Relaxed structures from a DFT study of a Ge vacancy near the interface of pseudomorphic Si0.75Ge0.25 on Si(001)

They can include metastable forms and reference structures, such as a clean host or a free molecule. Learned potentials proposed many of the starting structures, and made any amorphous part.

A periodic cell (Ge29Si210, charge -1, net moment 1 μB), relaxed in HSE06:
239
Lattice="12.174 0 0 0 12.174 0 0 0 32.9198" pbc="T T T"
Si 7.907 0.594 0.695
Si 11.558 1.85 0.699
Si 3.029 3.022 0.722
Si 6.671 4.283 0.697
Ge 10.336 5.469 0.72
Si 1.823 6.678 0.714
Si 5.462 7.921 0.713
Ge 9.114 9.131 0.719
Ge 0.623 10.303 0.696
Si 4.263 11.559 0.723
Ge 0.002 0.019 2.099
Si 3.644 1.202 2.097
Ge 7.295 2.437 2.096
Si 10.957 3.625 2.116
Si 2.393 4.842 2.07
Si 6.093 6.103 2.067
Si 9.74 7.303 2.13
Si 1.219 8.47 2.117
Si 4.845 9.73 2.099
Si 8.46 10.973 2.099
Si 7.899 6.704 3.45
Si 1.849 0.592 3.493
Si 5.451 1.787 3.481
Si 9.15 3.022 3.492
Si 0.59 4.267 3.473
Ge 4.232 5.49 3.456
Si 11.569 7.883 3.489
Si 3.024 9.126 3.48
Si 6.658 10.344 3.474
Ge 10.294 11.561 3.513
Si 7.281 8.507 4.808
Si 10.96 9.696 4.845
Si 9.7 1.236 4.913
Ge 1.19 2.424 4.888
Ge 4.844 3.617 4.902
Ge 8.516 4.871 4.872
Si 12.161 6.066 4.875
Si 3.586 7.312 4.862
Si 2.443 10.948 4.857
Si 6.069 12.163 4.857
Si 7.864 0.632 6.243
Ge 5.459 7.875 6.222
Ge 9.124 9.069 6.224
Si 4.241 11.601 6.224
Si 11.514 1.815 6.293
Si 3.002 3.041 6.318
Si 6.687 4.245 6.284
Si 10.367 5.452 6.275
Si 1.798 6.668 6.253
Ge 0.595 10.326 6.269
Si 3.634 1.211 7.644
Si 7.281 2.431 7.641
Si 6.051 6.044 7.646
Si 9.703 7.235 7.645
Ge 4.861 9.772 7.63
Ge 8.525 10.969 7.637
Si 12.157 0.013 7.66
Si 10.934 3.637 7.667
Si 2.389 4.868 7.663
Si 1.158 8.443 7.655
Si 1.81 0.611 9.014
Si 5.451 1.851 9.003
Si 9.094 3.033 9.02
Si 4.232 5.432 9.012
Si 7.878 6.645 8.984
Ge 2.979 9.117 9.033
Si 6.697 10.35 9.03
Si 10.371 11.566 9.048
Si 0.573 4.253 9.054
Ge 11.505 7.819 9.112
Ge 6.119 0.034 10.402
Si 9.737 1.222 10.386
Si 1.226 2.435 10.387
Si 4.824 3.635 10.409
Si 8.459 4.859 10.369
Ge 3.601 7.233 10.45
Ge 7.293 8.49 10.401
Si 10.936 9.746 10.437
Si 2.364 10.974 10.397
Si 12.056 5.934 10.561
Si 6.662 4.251 11.74
Si 7.969 0.648 11.802
Ge 11.561 1.854 11.804
Si 3.002 3.056 11.786
Si 1.734 6.62 11.837
Si 5.464 7.852 11.814
Si 9.131 9.133 11.802
Si 0.595 10.34 11.79
Ge 4.218 11.582 11.776
Ge 10.178 5.172 12.018
Si 7.537 2.554 13.117
Si 9.672 7.273 13.134
Si 1.206 8.505 13.147
Si 3.675 1.268 13.158
Si 2.262 4.793 13.206
Si 6.04 6.033 13.171
Ge 4.877 9.711 13.193
Si 8.557 10.978 13.156
Si 0.043 12.166 13.175
Si 9.592 3.4 14.189
Si 1.879 0.596 14.534
Ge 5.612 1.888 14.49
Ge 0.235 4.096 14.484
Si 4.169 5.439 14.516
Si 7.868 6.728 14.529
Ge 11.525 7.896 14.537
Si 6.746 10.378 14.543
Si 10.385 11.588 14.519
Si 3.01 9.096 14.552
Ge 9.819 1.406 15.741
Si 8.634 4.908 15.803
Si 6.134 0.02 15.898
Ge 1.269 2.43 15.943
Si 4.913 3.692 15.902
Si 0.011 6.045 15.914
Si 3.646 7.279 15.896
Si 7.308 8.548 15.902
Si 10.956 9.778 15.911
Si 2.456 10.946 15.895
Si 7.974 0.683 17.197
Si 6.789 4.28 17.191
Si 5.482 7.923 17.247
Si 4.291 11.574 17.246
Si 11.592 1.82 17.308
Si 3.128 3.057 17.293
Si 10.366 5.516 17.28
Si 1.832 6.682 17.264
Si 9.14 9.152 17.267
Si 0.622 10.363 17.265
Si 3.691 1.216 18.633
Si 7.336 2.462 18.597
Si 10.975 3.67 18.628
Si 2.468 4.875 18.635
Si 6.142 6.094 18.584
Si 9.754 7.333 18.639
Si 1.234 8.526 18.617
Si 4.887 9.75 18.616
Si 8.552 11.011 18.588
Si 0.01 12.169 18.651
Si 1.849 0.618 19.987
Si 5.519 1.836 19.979
Si 9.15 3.059 19.984
Si 0.631 4.27 19.989
Si 4.309 5.489 19.966
Si 7.93 6.716 19.988
Si 11.587 7.928 19.991
Si 3.059 9.143 19.98
Si 6.725 10.378 19.959
Si 10.359 11.566 19.999
Si 6.114 0.011 21.345
Si 9.753 1.228 21.349
Si 1.235 2.443 21.349
Si 4.895 3.662 21.339
Si 8.537 4.883 21.347
Si 0.022 6.097 21.349
Si 3.683 7.314 21.334
Si 7.322 8.549 21.337
Si 2.452 10.965 21.35
Si 10.969 9.744 21.36
Si 7.933 0.614 22.715
Si 11.581 1.833 22.711
Si 3.064 3.055 22.704
Si 6.713 4.27 22.711
Si 10.365 5.486 22.709
Si 1.853 6.705 22.702
Si 5.498 7.933 22.703
Si 9.143 9.135 22.717
Si 0.624 10.358 22.713
Si 4.281 11.577 22.705
Si 0.011 0.008 24.077
Si 3.666 1.227 24.069
Si 7.316 2.44 24.074
Si 10.969 3.659 24.074
Si 2.45 4.878 24.069
Si 6.101 6.1 24.067
Si 9.75 7.307 24.076
Si 1.233 8.528 24.07
Si 4.883 9.751 24.072
Si 8.536 10.962 24.08
Si 1.838 0.619 25.434
Si 5.489 1.831 25.435
Si 9.141 3.046 25.437
Si 0.622 4.269 25.433
Si 4.274 5.487 25.431
Si 7.924 6.697 25.438
Si 11.578 7.917 25.434
Si 3.055 9.14 25.434
Si 6.706 10.353 25.439
Si 10.36 11.571 25.442
Si 6.091 0.003 26.8
Si 9.745 1.222 26.805
Si 1.225 2.443 26.799
Si 4.877 3.657 26.795
Si 8.525 4.868 26.802
Si 0.006 6.09 26.8
Si 3.659 7.31 26.794
Si 7.313 8.523 26.799
Si 10.966 9.741 26.801
Si 2.442 10.964 26.797
Si 7.914 0.61 28.164
Si 11.573 1.833 28.166
Si 3.052 3.049 28.162
Si 6.697 4.258 28.165
Si 10.35 5.476 28.162
Si 1.833 6.701 28.16
Si 5.484 7.911 28.158
Si 9.136 9.133 28.164
Si 0.617 10.352 28.161
Si 4.264 11.569 28.165
Si 0.006 0.002 29.524
Si 3.653 1.222 29.529
Si 7.298 2.43 29.531
Si 10.957 3.653 29.535
Si 2.438 4.874 29.524
Si 6.078 6.082 29.525
Si 9.734 7.299 29.522
Si 1.223 8.525 29.524
Si 4.873 9.735 29.518
Si 8.521 10.959 29.528
Si 1.828 0.609 30.893
Si 5.473 1.825 30.903
Si 9.123 3.037 30.893
Si 0.616 4.263 30.89
Si 4.254 5.477 30.899
Si 7.901 6.694 30.883
Si 11.563 7.906 30.875
Si 3.054 9.123 30.888
Si 6.69 10.347 30.888
Si 10.351 11.573 30.884
Si 8.487 4.862 32.241
Si 0.014 6.095 32.247
Si 7.268 8.511 32.244
Si 10.948 9.732 32.22
Si 2.47 10.957 32.242
Si 9.737 1.215 32.263
Si 1.215 2.434 32.257
Si 4.848 3.648 32.27
Si 3.644 7.3 32.269
Si 6.08 12.166 32.263

A periodic cell (Ge29Si210, charge -1, net moment 1 μB), relaxed in HSE06:
239
Lattice="12.174 0 0 0 12.174 0 0 0 32.9198" pbc="T T T"
Si 7.916 0.598 0.689
Si 11.566 1.855 0.697
Si 3.039 3.032 0.716
Si 6.68 4.288 0.694
Ge 10.344 5.473 0.72
Si 1.831 6.684 0.712
Si 5.47 7.926 0.708
Ge 9.122 9.134 0.717
Ge 0.631 10.308 0.695
Si 4.271 11.566 0.717
Ge 0.016 0.027 2.096
Si 3.662 1.214 2.087
Ge 7.312 2.442 2.089
Si 10.972 3.632 2.115
Si 2.409 4.851 2.067
Si 6.108 6.111 2.06
Si 9.753 7.309 2.128
Si 1.234 8.478 2.115
Si 4.859 9.739 2.09
Si 8.472 10.979 2.093
Ge 4.252 5.499 3.449
Si 7.911 6.713 3.447
Si 1.87 0.609 3.479
Si 5.472 1.793 3.471
Si 9.165 3.029 3.487
Si 0.608 4.275 3.469
Si 11.585 7.891 3.485
Si 3.045 9.137 3.473
Si 6.67 10.352 3.467
Ge 10.306 11.57 3.507
Si 7.296 8.52 4.803
Si 10.978 9.707 4.836
Si 2.474 10.971 4.837
Si 9.718 1.245 4.909
Ge 1.214 2.433 4.883
Ge 4.873 3.625 4.887
Ge 8.536 4.88 4.866
Si 0.013 6.077 4.869
Si 3.618 7.325 4.855
Si 6.09 12.171 4.851
Si 7.883 0.641 6.24
Si 1.834 6.681 6.24
Ge 5.485 7.889 6.231
Ge 9.137 9.089 6.215
Ge 0.625 10.357 6.234
Si 4.266 11.611 6.221
Si 11.534 1.825 6.284
Si 3.038 3.046 6.3
Si 6.708 4.254 6.279
Si 10.39 5.464 6.263
Si 0.006 0.02 7.647
Si 3.66 1.221 7.639
Si 7.299 2.441 7.637
Si 2.443 4.876 7.638
Si 6.088 6.051 7.65
Si 9.725 7.254 7.622
Si 1.208 8.488 7.606
Ge 4.885 9.789 7.64
Ge 8.552 10.987 7.641
Si 10.963 3.651 7.654
Si 1.83 0.628 8.996
Si 5.474 1.861 9.01
Si 9.123 3.026 9.005
Si 0.63 4.264 9.007
Si 4.274 5.435 9.019
Si 7.921 6.647 8.988
Ge 11.547 7.902 9.024
Ge 3 9.132 9.037
Si 6.725 10.367 9.039
Si 10.395 11.595 9.05
Ge 6.155 0.056 10.42
Si 9.815 1.255 10.398
Si 1.221 2.434 10.364
Si 4.871 3.643 10.434
Si 8.527 4.85 10.366
Si 12.142 6.037 10.405
Ge 7.319 8.493 10.397
Si 10.956 9.764 10.423
Si 2.378 10.997 10.391
Ge 3.632 7.239 10.45
Si 8.035 0.657 11.804
Si 2.999 3.062 11.768
Si 6.737 4.25 11.768
Ge 10.394 5.212 11.842
Si 1.739 6.648 11.81
Si 5.489 7.853 11.812
Si 9.16 9.107 11.797
Si 0.59 10.4 11.787
Ge 4.235 11.597 11.777
Ge 11.534 2.129 11.863
Si 0.012 0.099 13.117
Si 9.695 7.205 13.103
Si 1.196 8.537 13.122
Si 3.686 1.287 13.159
Si 7.634 2.554 13.157
Si 2.133 4.764 13.178
Si 6.016 6.014 13.172
Ge 4.88 9.711 13.188
Si 8.575 10.962 13.154
Si 1.856 0.601 14.506
Ge 5.643 1.894 14.494
Si 9.611 3.268 14.524
Si 0.084 4.059 14.47
Si 4.093 5.415 14.495
Si 7.872 6.672 14.52
Ge 11.506 7.918 14.504
Si 2.997 9.099 14.54
Si 6.753 10.365 14.54
Si 10.402 11.591 14.507
Si 6.113 0 15.899
Ge 9.77 1.273 15.889
Ge 1.161 2.425 15.893
Si 4.865 3.684 15.895
Si 8.561 4.889 15.902
Ge 12.127 6.01 15.897
Si 3.623 7.27 15.88
Si 7.312 8.516 15.883
Si 10.943 9.777 15.902
Si 2.428 10.95 15.881
Si 6.706 4.275 17.24
Si 5.468 7.908 17.23
Si 4.259 11.566 17.237
Si 7.904 0.629 17.272
Si 3.049 3.058 17.254
Si 10.301 5.508 17.344
Si 1.827 6.664 17.266
Si 9.125 9.142 17.262
Si 0.606 10.35 17.261
Si 11.57 1.79 17.362
Si 3.64 1.215 18.608
Si 7.29 2.451 18.624
Si 2.441 4.862 18.64
Si 6.096 6.098 18.612
Si 1.209 8.51 18.611
Si 4.864 9.736 18.603
Si 8.518 10.967 18.626
Si 10.942 3.655 18.659
Si 9.727 7.344 18.67
Si 0.004 12.138 18.679
Si 1.836 0.602 20.004
Si 5.464 1.83 19.98
Si 9.113 3.045 20.005
Si 0.607 4.262 20.002
Si 4.272 5.482 19.986
Si 7.898 6.714 20.005
Si 11.57 7.925 20.006
Si 3.039 9.127 19.973
Si 6.686 10.35 19.978
Si 10.336 11.551 20.013
Si 6.079 0.002 21.343
Si 3.652 7.308 21.346
Si 9.728 1.215 21.361
Si 1.216 2.433 21.358
Si 4.867 3.654 21.352
Si 8.511 4.878 21.358
Si 0.001 6.091 21.36
Si 7.29 8.535 21.362
Si 10.953 9.737 21.376
Si 2.441 10.948 21.356
Si 7.902 0.604 22.716
Si 11.56 1.826 22.717
Si 3.041 3.048 22.717
Si 6.69 4.261 22.719
Si 10.344 5.481 22.716
Si 1.828 6.701 22.716
Si 5.469 7.919 22.72
Si 9.122 9.128 22.726
Si 0.611 10.353 22.723
Si 4.262 11.563 22.717
Si 12.172 0.004 24.083
Si 3.65 1.219 24.076
Si 7.3 2.433 24.078
Si 10.953 3.654 24.078
Si 2.433 4.873 24.079
Si 6.081 6.089 24.079
Si 9.734 7.301 24.084
Si 1.217 8.525 24.082
Si 4.867 9.742 24.085
Si 8.516 10.957 24.084
Si 1.825 0.615 25.442
Si 5.474 1.825 25.44
Si 9.127 3.041 25.44
Si 0.606 4.265 25.44
Si 4.258 5.48 25.442
Si 7.909 6.692 25.443
Si 11.562 7.914 25.442
Si 3.04 9.136 25.444
Si 6.693 10.346 25.447
Si 10.345 11.568 25.444
Si 6.082 0 26.805
Si 9.738 1.22 26.808
Si 1.216 2.441 26.805
Si 4.867 3.652 26.801
Si 8.516 4.864 26.804
Si 12.17 6.089 26.805
Si 3.65 7.307 26.801
Si 7.305 8.519 26.805
Si 10.955 9.741 26.805
Si 2.433 10.963 26.804
Si 7.908 0.609 28.166
Si 11.566 1.831 28.168
Si 3.044 3.047 28.166
Si 6.69 4.256 28.167
Si 10.343 5.474 28.165
Si 1.825 6.699 28.164
Si 5.477 7.91 28.161
Si 9.129 9.132 28.167
Si 0.609 10.351 28.164
Si 4.257 11.568 28.169
Si 0.004 0.004 29.526
Si 3.651 1.223 29.532
Si 7.298 2.431 29.532
Si 10.956 3.654 29.536
Si 2.436 4.875 29.526
Si 6.078 6.083 29.526
Si 9.733 7.3 29.523
Si 1.22 8.526 29.526
Si 4.872 9.736 29.52
Si 8.52 10.96 29.529
Si 1.828 0.611 30.894
Si 5.474 1.828 30.902
Si 9.124 3.039 30.892
Si 0.616 4.266 30.891
Si 4.255 5.48 30.898
Si 7.902 6.695 30.882
Si 11.564 7.908 30.876
Si 3.054 9.126 30.888
Si 6.691 10.349 30.887
Si 10.352 11.574 30.885
Si 8.494 4.866 32.239
Si 0.02 6.098 32.247
Si 7.275 8.515 32.242
Si 10.954 9.735 32.22
Si 2.475 10.961 32.24
Si 9.744 1.218 32.261
Si 1.221 2.439 32.257
Si 4.856 3.654 32.266
Si 3.65 7.305 32.267
Si 6.087 12.171 32.259

A periodic cell (Ge29Si210, charge -2), relaxed in HSE06:
239
Lattice="12.174 0 0 0 12.174 0 0 0 32.9198" pbc="T T T"
Si 7.9 0.593 0.703
Si 11.552 1.848 0.705
Si 3.023 3.02 0.727
Si 6.664 4.279 0.703
Ge 10.331 5.468 0.726
Si 1.818 6.676 0.72
Si 5.456 7.918 0.72
Ge 9.107 9.13 0.728
Ge 0.617 10.302 0.704
Si 4.256 11.556 0.731
Ge 12.167 0.017 2.108
Si 3.635 1.2 2.105
Ge 7.285 2.434 2.106
Si 10.949 3.622 2.124
Si 2.386 4.839 2.078
Si 6.083 6.098 2.073
Si 9.733 7.3 2.138
Si 1.212 8.467 2.125
Si 4.836 9.726 2.109
Si 8.449 10.972 2.11
Si 1.84 0.59 3.503
Si 5.44 1.785 3.493
Si 9.142 3.019 3.501
Si 0.582 4.263 3.482
Ge 4.223 5.483 3.467
Si 7.889 6.697 3.455
Si 11.562 7.88 3.498
Si 3.017 9.12 3.492
Si 6.645 10.343 3.489
Ge 10.284 11.559 3.525
Si 7.269 8.499 4.812
Si 9.689 1.234 4.926
Ge 1.178 2.421 4.901
Ge 4.832 3.611 4.92
Ge 8.506 4.867 4.883
Si 12.15 6.061 4.885
Si 3.574 7.302 4.877
Si 10.951 9.692 4.855
Si 2.433 10.945 4.866
Si 6.051 12.164 4.876
Ge 5.45 7.868 6.231
Ge 9.111 9.061 6.228
Si 4.218 11.607 6.247
Si 7.851 0.631 6.257
Si 11.502 1.812 6.309
Si 2.986 3.036 6.337
Si 6.678 4.238 6.299
Si 10.358 5.444 6.287
Si 1.784 6.656 6.271
Ge 0.588 10.324 6.28
Ge 4.848 9.766 7.635
Ge 8.515 10.959 7.64
Si 12.149 0.007 7.673
Si 3.595 1.212 7.681
Si 7.272 2.429 7.663
Si 10.919 3.632 7.688
Si 2.365 4.854 7.691
Si 6.042 6.038 7.659
Si 9.694 7.229 7.652
Si 1.147 8.438 7.665
Si 5.431 1.847 9.015
Si 9.092 3.007 9.049
Si 4.219 5.426 9.023
Si 7.874 6.636 8.996
Ge 2.969 9.116 9.04
Si 6.684 10.345 9.032
Si 10.356 11.558 9.043
Si 1.761 0.639 9.071
Si 0.552 4.226 9.095
Ge 11.494 7.815 9.122
Ge 6.104 0.026 10.407
Si 9.769 1.191 10.4
Si 4.795 3.628 10.424
Si 8.452 4.849 10.384
Ge 7.29 8.49 10.407
Si 10.934 9.746 10.435
Si 2.348 10.971 10.402
Si 1.096 2.414 10.499
Ge 3.597 7.234 10.457
Si 12.048 5.937 10.571
Si 6.649 4.24 11.747
Si 7.962 0.651 11.78
Si 2.959 3.044 11.793
Si 1.734 6.617 11.845
Si 5.463 7.852 11.819
Si 9.123 9.165 11.803
Si 0.59 10.329 11.799
Ge 4.203 11.583 11.779
Ge 11.38 1.975 12.012
Ge 10.161 5.246 12.035
Si 7.604 2.567 13.098
Si 9.66 7.324 13.142
Si 1.208 8.501 13.149
Si 0.027 12.168 13.131
Si 3.681 1.275 13.165
Si 2.262 4.794 13.216
Si 6.048 6.035 13.175
Ge 4.879 9.716 13.194
Si 8.558 11.003 13.158
Si 9.822 3.424 13.974
Si 1.861 0.597 14.51
Ge 5.651 1.901 14.465
Ge 0.24 4.162 14.523
Si 4.175 5.443 14.517
Si 7.878 6.722 14.54
Ge 11.528 7.909 14.547
Si 6.752 10.383 14.541
Si 10.402 11.586 14.52
Si 3.011 9.102 14.553
Ge 9.844 1.442 15.683
Si 8.709 4.855 15.71
Si 6.149 0.033 15.89
Ge 1.263 2.435 15.927
Si 4.94 3.694 15.893
Si 0.027 6.084 15.948
Si 3.657 7.288 15.897
Si 7.315 8.55 15.899
Si 10.959 9.786 15.914
Si 2.457 10.962 15.887
Si 6.846 4.288 17.141
Si 8.008 0.698 17.165
Si 5.493 7.929 17.246
Si 4.301 11.585 17.234
Si 11.59 1.819 17.295
Si 3.136 3.062 17.269
Si 10.359 5.52 17.265
Si 1.851 6.707 17.279
Si 9.146 9.154 17.267
Si 0.629 10.372 17.263
Si 0.02 0.006 18.647
Si 3.698 1.226 18.62
Si 7.353 2.471 18.57
Si 10.983 3.675 18.612
Si 2.48 4.877 18.625
Si 6.166 6.085 18.559
Si 9.757 7.331 18.635
Si 1.246 8.545 18.625
Si 4.895 9.761 18.609
Si 8.561 11.025 18.572
Si 4.327 5.49 19.948
Si 6.735 10.389 19.948
Si 1.86 0.624 19.982
Si 5.533 1.846 19.958
Si 9.159 3.064 19.971
Si 0.638 4.274 19.977
Si 7.934 6.721 19.983
Si 11.592 7.933 19.986
Si 3.072 9.157 19.983
Si 10.366 11.572 19.991
Si 6.121 0.021 21.333
Si 9.759 1.235 21.341
Si 1.242 2.449 21.343
Si 4.905 3.666 21.328
Si 8.543 4.885 21.339
Si 0.029 6.1 21.341
Si 3.695 7.315 21.322
Si 7.326 8.556 21.329
Si 10.973 9.749 21.354
Si 2.462 10.976 21.351
Si 7.938 0.62 22.709
Si 11.586 1.838 22.704
Si 3.073 3.06 22.696
Si 6.72 4.273 22.705
Si 10.371 5.489 22.702
Si 1.862 6.709 22.693
Si 5.504 7.938 22.698
Si 9.147 9.139 22.712
Si 0.629 10.364 22.709
Si 4.291 11.586 22.703
Si 0.014 0.012 24.073
Si 3.671 1.234 24.066
Si 7.32 2.444 24.071
Si 10.973 3.662 24.07
Si 2.456 4.882 24.063
Si 6.105 6.103 24.063
Si 9.754 7.309 24.071
Si 1.239 8.53 24.064
Si 4.887 9.755 24.068
Si 8.538 10.966 24.075
Si 1.841 0.623 25.432
Si 5.493 1.835 25.434
Si 9.145 3.049 25.435
Si 0.626 4.272 25.43
Si 4.278 5.491 25.428
Si 7.928 6.7 25.435
Si 11.582 7.92 25.43
Si 3.058 9.144 25.431
Si 6.709 10.355 25.437
Si 10.362 11.574 25.44
Si 6.091 0.005 26.8
Si 9.746 1.223 26.805
Si 1.226 2.445 26.799
Si 4.878 3.66 26.795
Si 8.526 4.87 26.801
Si 0.007 6.092 26.798
Si 3.66 7.313 26.793
Si 7.314 8.525 26.799
Si 10.966 9.742 26.799
Si 2.442 10.967 26.796
Si 7.914 0.611 28.165
Si 11.573 1.834 28.166
Si 3.052 3.051 28.162
Si 6.697 4.26 28.166
Si 10.351 5.477 28.162
Si 1.834 6.703 28.16
Si 5.484 7.913 28.158
Si 9.137 9.134 28.164
Si 0.617 10.353 28.161
Si 4.263 11.57 28.165
Si 0.003 0.003 29.526
Si 3.65 1.222 29.531
Si 7.296 2.43 29.534
Si 10.954 3.654 29.537
Si 2.436 4.875 29.526
Si 6.076 6.083 29.527
Si 9.732 7.3 29.524
Si 1.22 8.526 29.526
Si 4.871 9.735 29.521
Si 8.519 10.959 29.531
Si 1.825 0.608 30.896
Si 5.469 1.823 30.907
Si 9.12 3.037 30.896
Si 0.613 4.263 30.893
Si 4.252 5.476 30.903
Si 7.898 6.694 30.887
Si 11.56 7.907 30.879
Si 3.051 9.123 30.892
Si 6.687 10.347 30.892
Si 10.347 11.573 30.888
Si 8.481 4.861 32.246
Si 10.942 9.731 32.227
Si 2.465 10.956 32.248
Si 9.731 1.214 32.269
Si 1.209 2.433 32.262
Si 4.843 3.646 32.274
Si 0.01 6.094 32.251
Si 3.639 7.299 32.274
Si 7.263 8.509 32.25
Si 6.075 12.164 32.269

A periodic cell (Ge29Si210, charge -2), relaxed in HSE06:
239
Lattice="12.174 0 0 0 12.174 0 0 0 32.9198" pbc="T T T"
Si 7.928 0.606 0.698
Si 11.578 1.86 0.703
Si 3.054 3.039 0.725
Si 6.695 4.298 0.703
Ge 10.357 5.48 0.727
Si 1.845 6.689 0.723
Si 5.484 7.935 0.721
Ge 9.134 9.14 0.726
Ge 0.645 10.311 0.706
Si 4.284 11.573 0.729
Ge 0.033 0.035 2.105
Si 3.684 1.226 2.1
Ge 7.332 2.454 2.099
Si 10.992 3.64 2.123
Si 2.432 4.859 2.082
Si 6.132 6.124 2.077
Si 9.773 7.317 2.139
Si 1.256 8.484 2.132
Si 4.878 9.75 2.107
Si 8.491 10.989 2.104
Si 1.889 0.622 3.487
Si 5.497 1.809 3.489
Si 9.188 3.04 3.499
Si 0.628 4.285 3.482
Ge 4.279 5.506 3.469
Si 7.938 6.728 3.468
Si 11.605 7.901 3.501
Si 3.07 9.142 3.496
Si 6.693 10.367 3.486
Ge 10.326 11.579 3.521
Si 7.33 8.541 4.828
Si 2.496 10.989 4.848
Si 6.127 0.021 4.872
Si 9.75 1.26 4.924
Ge 1.24 2.446 4.9
Ge 4.909 3.638 4.918
Ge 8.568 4.892 4.884
Si 0.039 6.087 4.886
Si 3.655 7.331 4.883
Si 11 9.719 4.855
Ge 0.648 10.381 6.248
Si 4.295 11.633 6.224
Si 7.926 0.665 6.269
Si 11.562 1.844 6.306
Si 3.063 3.061 6.321
Si 6.755 4.263 6.313
Si 10.419 5.476 6.287
Si 1.861 6.69 6.259
Ge 5.533 7.89 6.262
Ge 9.167 9.116 6.255
Si 9.751 7.265 7.648
Si 1.239 8.511 7.61
Ge 4.92 9.811 7.635
Si 0.034 0.043 7.674
Si 3.697 1.236 7.654
Si 7.368 2.462 7.686
Si 11 3.668 7.686
Si 2.467 4.887 7.667
Si 6.153 6.055 7.697
Ge 8.601 11.028 7.69
Si 1.866 0.642 9.011
Si 5.522 1.87 9.016
Si 4.313 5.448 9.029
Ge 11.578 7.931 9.024
Ge 3.039 9.154 9.029
Si 6.751 10.383 9.044
Si 9.191 3.061 9.086
Si 0.653 4.282 9.052
Si 7.993 6.631 9.067
Si 10.441 11.659 9.124
Ge 6.182 0.062 10.431
Si 1.288 2.445 10.393
Si 4.936 3.655 10.43
Si 0.015 6.097 10.418
Ge 3.678 7.271 10.438
Ge 7.342 8.514 10.404
Si 10.979 9.781 10.434
Si 2.407 11 10.399
Si 9.882 1.325 10.528
Si 8.651 4.862 10.508
Si 8.036 0.685 11.839
Si 3.077 3.08 11.763
Si 6.771 4.266 11.795
Si 1.814 6.652 11.794
Si 5.517 7.867 11.815
Si 9.156 9.173 11.801
Si 0.63 10.346 11.789
Ge 4.256 11.602 11.787
Ge 11.724 2.043 12.015
Ge 10.541 5.369 12.008
Si 2.121 4.746 13.133
Si 9.682 7.322 13.126
Si 1.211 8.501 13.127
Si 3.661 1.274 13.166
Si 7.545 2.539 13.2
Si 6.014 6.025 13.179
Ge 4.88 9.709 13.195
Si 8.561 10.989 13.174
Si 0.06 12.157 13.159
Si 11.884 3.943 13.863
Si 1.855 0.582 14.541
Ge 5.58 1.873 14.513
Si 9.462 3.205 14.548
Si 4.068 5.402 14.459
Si 7.867 6.679 14.52
Ge 11.512 7.931 14.529
Si 2.996 9.085 14.544
Si 10.389 11.583 14.527
Si 6.74 10.362 14.551
Ge 1.011 2.522 15.684
Ge 12.055 5.84 15.684
Ge 9.712 1.247 15.912
Si 4.798 3.676 15.887
Si 8.493 4.869 15.906
Si 3.587 7.236 15.866
Si 7.283 8.505 15.89
Si 10.928 9.776 15.918
Si 2.421 10.925 15.892
Si 6.075 12.158 15.913
Si 2.92 3.041 17.155
Si 6.641 4.267 17.233
Si 1.724 6.594 17.156
Si 5.427 7.888 17.223
Si 7.865 0.595 17.286
Si 11.563 1.798 17.301
Si 10.291 5.48 17.279
Si 9.102 9.123 17.264
Si 0.588 10.343 17.266
Si 4.231 11.546 17.25
Si 3.579 1.23 18.557
Si 7.252 2.441 18.611
Si 10.914 3.639 18.621
Si 2.386 4.842 18.581
Si 6.054 6.085 18.61
Si 9.711 7.303 18.635
Si 1.17 8.454 18.554
Si 4.835 9.713 18.604
Si 8.486 10.941 18.633
Si 12.153 12.153 18.65
Si 5.412 1.825 19.947
Si 2.993 9.09 19.941
Si 1.807 0.597 19.984
Si 9.089 3.034 19.979
Si 0.573 4.25 19.972
Si 4.215 5.464 19.953
Si 7.877 6.695 19.982
Si 11.544 7.904 19.979
Si 6.656 10.325 19.981
Si 10.318 11.546 19.993
Si 9.704 1.208 21.342
Si 1.19 2.428 21.339
Si 4.831 3.646 21.328
Si 8.49 4.863 21.341
Si 12.152 6.076 21.341
Si 3.619 7.288 21.328
Si 2.411 10.928 21.323
Si 6.042 12.171 21.319
Si 7.272 8.511 21.354
Si 10.935 9.724 21.351
Si 7.874 0.597 22.694
Si 11.537 1.819 22.702
Si 3.015 3.038 22.703
Si 6.662 4.251 22.697
Si 10.322 5.471 22.702
Si 1.802 6.688 22.705
Si 5.443 7.9 22.703
Si 9.106 9.117 22.711
Si 0.589 10.341 22.705
Si 4.232 11.546 22.694
Si 3.629 1.206 24.059
Si 7.28 2.426 24.062
Si 10.937 3.647 24.068
Si 2.416 4.865 24.07
Si 6.063 6.077 24.067
Si 9.721 7.294 24.073
Si 1.2 8.517 24.07
Si 4.85 9.73 24.067
Si 8.498 10.951 24.066
Si 12.155 12.171 24.068
Si 1.809 0.608 25.432
Si 5.457 1.815 25.427
Si 9.11 3.035 25.428
Si 0.591 4.258 25.434
Si 4.243 5.471 25.434
Si 7.895 6.685 25.432
Si 11.549 7.909 25.435
Si 3.027 9.128 25.434
Si 6.678 10.338 25.432
Si 10.329 11.563 25.431
Si 9.729 1.216 26.799
Si 1.209 2.436 26.799
Si 4.859 3.644 26.794
Si 8.508 4.86 26.797
Si 12.164 6.086 26.801
Si 3.643 7.303 26.795
Si 7.297 8.515 26.796
Si 10.946 9.739 26.797
Si 2.425 10.958 26.797
Si 6.075 12.168 26.796
Si 7.902 0.605 28.161
Si 11.559 1.829 28.165
Si 3.038 3.044 28.164
Si 6.684 4.253 28.163
Si 10.337 5.472 28.162
Si 1.821 6.697 28.162
Si 5.472 7.908 28.157
Si 9.124 9.13 28.163
Si 0.603 10.349 28.16
Si 4.252 11.566 28.165
Si 0.006 0.004 29.526
Si 3.654 1.223 29.532
Si 7.299 2.43 29.53
Si 10.957 3.655 29.536
Si 2.439 4.875 29.527
Si 6.079 6.083 29.524
Si 9.735 7.301 29.523
Si 1.222 8.527 29.527
Si 4.873 9.736 29.52
Si 8.522 10.96 29.529
Si 1.832 0.612 30.897
Si 5.478 1.83 30.906
Si 9.127 3.041 30.894
Si 0.62 4.267 30.894
Si 4.26 5.484 30.902
Si 7.905 6.698 30.884
Si 11.568 7.909 30.879
Si 3.058 9.128 30.892
Si 6.694 10.351 30.89
Si 10.356 11.575 30.887
Si 8.505 4.871 32.243
Si 7.285 8.519 32.248
Si 10.966 9.739 32.227
Si 2.486 10.966 32.248
Si 6.097 0.001 32.265
Si 9.754 1.223 32.265
Si 1.233 2.443 32.263
Si 4.869 3.661 32.273
Si 0.032 6.103 32.254
Si 3.662 7.311 32.276
